Relaxed surfaces of Ag4TeO5 (I-4m2)

Miller indices refer to the conventional cell with roughly a = 9.2 Å, c = 3.9 Å. A slab's termination, or an adsorbate's site, needn't be the most stable one. Unless it was free, the lattice is the bulk crystal's, which may come from another functional.

A (101) slab (12 Ag, 15 O and 3 Te atoms), relaxed in r2SCAN with the first 10 atoms held:
30
Lattice="6.6638 0 0 0.5459 6.6414 0 0 0 24.3627" pbc="T T F"
O 2.424 2.233 10.714
O 0.546 0.503 11.806
Ag 3.878 1.576 12.113
Ag 1.888 3.736 12.113
O 5.93 5.463 12.727
Ag 5.867 3.409 13.256
Ag 3.878 5.568 13.256
Te 0 0 13.563
O 5.331 1.393 13.649
O 1.825 5.199 13.649
O 2.729 2.514 7.951
O 1.672 1.54 8.174
Ag 4.627 2.353 8.94
Ag 2.725 4.419 8.94
O 7.019 6.466 9.215
Ag 6.812 4.418 9.827
Ag 4.962 6.427 9.827
Te 1.095 1.008 10.024
O 6.397 2.393 10.129
O 2.909 6.18 10.129
O 1.267 1.167 14.406
O 6.414 5.909 15.194
Ag 3.058 0.799 15.538
Ag 1.047 2.982 15.538
O 4.619 0.839 16.938
O 1.215 4.535 16.938
Ag 5.201 2.818 17.029
Ag 3.235 4.952 17.029
Te 6.62 6.098 17.089
O 5.278 4.862 17.537

A (112) slab (24 Ag, 30 O and 6 Te atoms), relaxed in r2SCAN with the first 26 atoms held:
60
Lattice="6.6638 0 0 0 12.77 0 0 0 26.5902" pbc="T T F"
O 1.879 7.748 10.855
O 1.825 5.022 11.033
Ag 5.867 3.192 11.148
Ag 1.342 9.577 11.787
O 5.384 11.407 11.902
O 5.331 1.363 12.08
Te 0 0 12.381
O 0 6.385 12.381
Ag 3.332 7.501 12.381
Ag 3.332 11.654 12.381
O 1.333 1.363 12.682
O 1.28 11.407 12.861
Ag 5.321 9.577 12.976
Ag 0.796 3.192 13.615
O 4.838 5.022 13.73
O 4.785 7.748 13.908
O 6.118 0 14.209
Ag 2.786 1.116 14.209
Ag 2.786 5.269 14.209
Te 6.118 6.385 14.209
O 0.787 7.748 14.51
O 0.734 5.022 14.688
Ag 4.775 3.192 14.803
Ag 0.251 9.577 15.442
O 4.292 11.407 15.557
O 4.239 1.363 15.735
O 2.089 7.358 8.146
O 1.904 11.588 8.222
Ag 1.774 9.455 8.386
O 1.097 6.401 8.606
O 5.965 11.525 8.623
Ag 3.938 11.761 8.606
Te 0.697 0.176 8.71
O 2.298 1.363 9.061
Ag 3.967 7.491 9.175
Ag 5.939 9.701 9.609
Ag 1.882 3.204 9.953
O 5.955 5.014 10.051
O 5.799 7.725 10.28
Te 0.535 6.401 10.53
Ag 3.775 1.134 10.579
O 0.748 12.645 10.6
Ag 3.912 5.171 10.694
Ag 2.206 11.556 15.896
O 5.369 6.26 15.99
Ag 2.343 7.519 16.011
Te 5.583 0.016 16.06
O 0.319 1.34 16.31
O 0.163 11.399 16.539
Ag 4.235 9.589 16.637
Ag 0.179 3.316 16.981
Ag 2.151 1.106 17.416
O 3.82 7.748 17.53
Te 5.42 6.561 17.88
O 5.021 0.016 17.984
O 0.153 5.14 17.968
Ag 2.18 5.376 17.984
Ag 4.344 3.07 18.204
O 4.029 0.973 18.444
O 4.214 5.203 18.369

A (101) slab (12 Ag, 15 O and 3 Te atoms), relaxed in r2SCAN with the first 10 atoms held:
30
Lattice="6.6638 0 0 0.5459 6.6414 0 0 0 24.3276" pbc="T T F"
O 5.93 5.463 10.714
Ag 5.867 3.409 11.243
Ag 3.878 5.568 11.243
Te 0 0 11.55
O 5.331 1.393 11.635
O 1.825 5.199 11.635
O 1.333 1.228 12.214
O 6.664 6.139 13.307
Ag 2.786 0.57 13.614
Ag 0.796 2.73 13.614
O 6.682 2.288 7.277
O 2.828 6.472 7.277
O 6.889 6.346 7.515
Ag 4.308 0.044 7.596
Ag 0.397 4.29 7.596
Te 1.024 0.943 8.018
O 2.381 2.193 8.658
O 0.662 0.61 9.847
Ag 3.865 1.557 10.056
Ag 1.869 3.725 10.056
O 4.889 4.504 13.825
Ag 4.693 2.415 14.231
Ag 2.791 4.479 14.231
O 4.254 0.461 15.118
O 0.808 4.202 15.118
Te 6.064 5.586 15.101
O 0.131 0.12 15.984
Ag 6.442 2.325 16.298
Ag 2.845 6.229 16.298
O 5.196 4.786 16.537

A (211) slab (16 Ag, 20 O and 4 Te atoms), relaxed in r2SCAN with the first 17 atoms held:
40
Lattice="6.6638 0 0 -1.6377 8.4158 0 0 0 25.9092" pbc="T T F"
O 1.879 2.816 10.847
Ag 6.413 0.428 10.875
O 0 4.844 11.117
O 4.838 6.757 11.252
Ag 3.332 3.997 11.844
Ag 2.786 6.882 11.777
O 0.734 7.381 11.979
Te -0.546 6.035 12.504
Ag 1.342 2.035 12.746
O 4.785 4.804 13.163
Ag 5.321 2.809 13.648
O 0.787 5.197 13.62
O -1.092 7.225 13.89
O 5.384 0.722 14.025
Ag 3.332 0.847 14.55
Ag 2.24 6.378 14.617
O 1.28 1.346 14.752
O 3.786 0.014 7.81
Ag 2.023 0.848 8.32
O 0.43 2.073 8.522
Ag 1.941 6.576 8.522
O 5.789 4.453 8.663
O 1.744 4.563 8.893
Ag 4.705 1.397 9.032
Ag 3.78 4.249 8.976
Ag -0.714 6.737 9.132
Te 0.379 3.514 9.763
O 5.682 2.449 10.697
Te 4.988 8.406 15.281
Ag 0.552 4.168 15.415
O 3.734 7.107 15.893
O 5.846 1.295 16.53
O -0.417 7.654 16.52
Ag 5.436 5.695 16.889
Ag 2.741 0.408 17.343
O 0.581 3.526 17.365
O 4.677 3.799 17.392
Ag 2.621 3.301 17.464
Te 5.718 2.358 18.107
O 3.986 1.566 18.491

A (110) slab (16 Ag, 20 O and 4 Te atoms), relaxed in r2SCAN with the first 16 atoms held:
40
Lattice="6.6638 0 0 -2.1836 7.3099 0 0 0 27.17" pbc="T T F"
Ag 3.332 0 11.509
Ag 2.24 3.655 11.509
O 4.785 1.526 11.756
O 0.787 2.129 11.756
O 3.693 5.181 11.756
O -0.305 5.784 11.756
Ag 5.321 0.594 13.585
Ag 0.251 3.061 13.585
Ag 4.23 4.249 13.585
Ag -0.841 6.716 13.585
O 1.28 0.479 15.414
O 4.292 3.176 15.414
O 0.188 4.134 15.414
O 3.201 6.831 15.414
Ag 3.332 0 15.661
Ag 2.24 3.655 15.661
Ag 4.175 3.26 8.122
Ag 0.305 4.05 8.122
O 0.661 2.084 8.945
O 3.819 5.226 8.945
O 4.778 1.297 9.034
O -0.298 6.013 9.034
Ag 2.614 1.34 9.206
Ag 1.866 5.97 9.206
O -1.092 3.655 10.309
Te 6.093 1.786 10.381
Te -1.613 5.524 10.381
O 0 0 10.548
O 5.995 1.789 16.749
O -1.515 5.521 16.749
Te 0 0 16.776
Te -1.092 3.655 16.785
Ag 2.598 2.051 17.957
Ag 1.882 5.259 17.957
O 1.216 0.487 18.189
O 4.26 3.396 18.182
O 0.221 3.914 18.182
O 3.265 6.823 18.189
Ag 5.053 1.477 19.133
Ag -0.573 5.833 19.133

A (001) slab (24 Ag, 30 O and 6 Te atoms), relaxed in r2SCAN with the first 24 atoms held:
60
Lattice="9.0297 0 0 0 9.0297 0 0 0 25.8437" pbc="T T F"
Ag 1.468 3.047 11.015
Ag 7.562 3.047 11.015
Ag 1.468 5.983 11.015
Ag 7.562 5.983 11.015
O 1.928 0 11.875
O 7.102 0 11.875
Te 0 0 11.968
O 4.515 4.515 11.968
O 0 1.928 12.061
O 0 7.102 12.061
Ag 3.047 1.468 12.922
Ag 5.983 1.468 12.922
Ag 3.047 7.562 12.922
Ag 5.983 7.562 12.922
O 2.587 4.515 13.783
O 6.443 4.515 13.783
O 0 0 13.875
Te 4.515 4.515 13.875
O 4.515 2.587 13.968
O 4.515 6.443 13.968
Ag 1.468 3.047 14.829
Ag 7.562 3.047 14.829
Ag 1.468 5.983 14.829
Ag 7.562 5.983 14.829
O 0.552 1.714 7.511
O 0.552 7.315 7.511
O 7.482 0 7.881
Ag 2.268 3.09 7.85
Ag 2.268 5.94 7.85
O 4.136 4.515 8.13
Te 0.36 0 8.184
O 2.239 0 8.627
Ag 6.307 1.454 8.967
Ag 6.307 7.576 8.967
Ag 3.369 1.365 9.669
Ag 3.369 7.665 9.669
O 6.556 4.515 9.84
O 8.922 0 10.034
Te 4.627 4.515 9.996
O 2.651 4.515 10.143
O 4.894 2.602 10.204
O 4.894 6.427 10.204
O 6.921 0 15.169
Te 8.802 0 15.837
O 4.387 4.515 15.794
O 8.973 1.949 15.886
O 8.973 7.081 15.886
O 1.692 0 16.098
Ag 5.589 1.4 16.102
Ag 5.589 7.63 16.102
Ag 2.886 1.545 16.951
Ag 2.886 7.485 16.951
O 8.19 0 17.62
O 4.654 2.565 17.609
O 4.654 6.465 17.609
Te 4.636 4.515 17.689
Ag 7.44 2.343 17.888
Ag 7.44 6.687 17.888
O 6.48 4.515 18.09
O 3.087 4.515 18.604
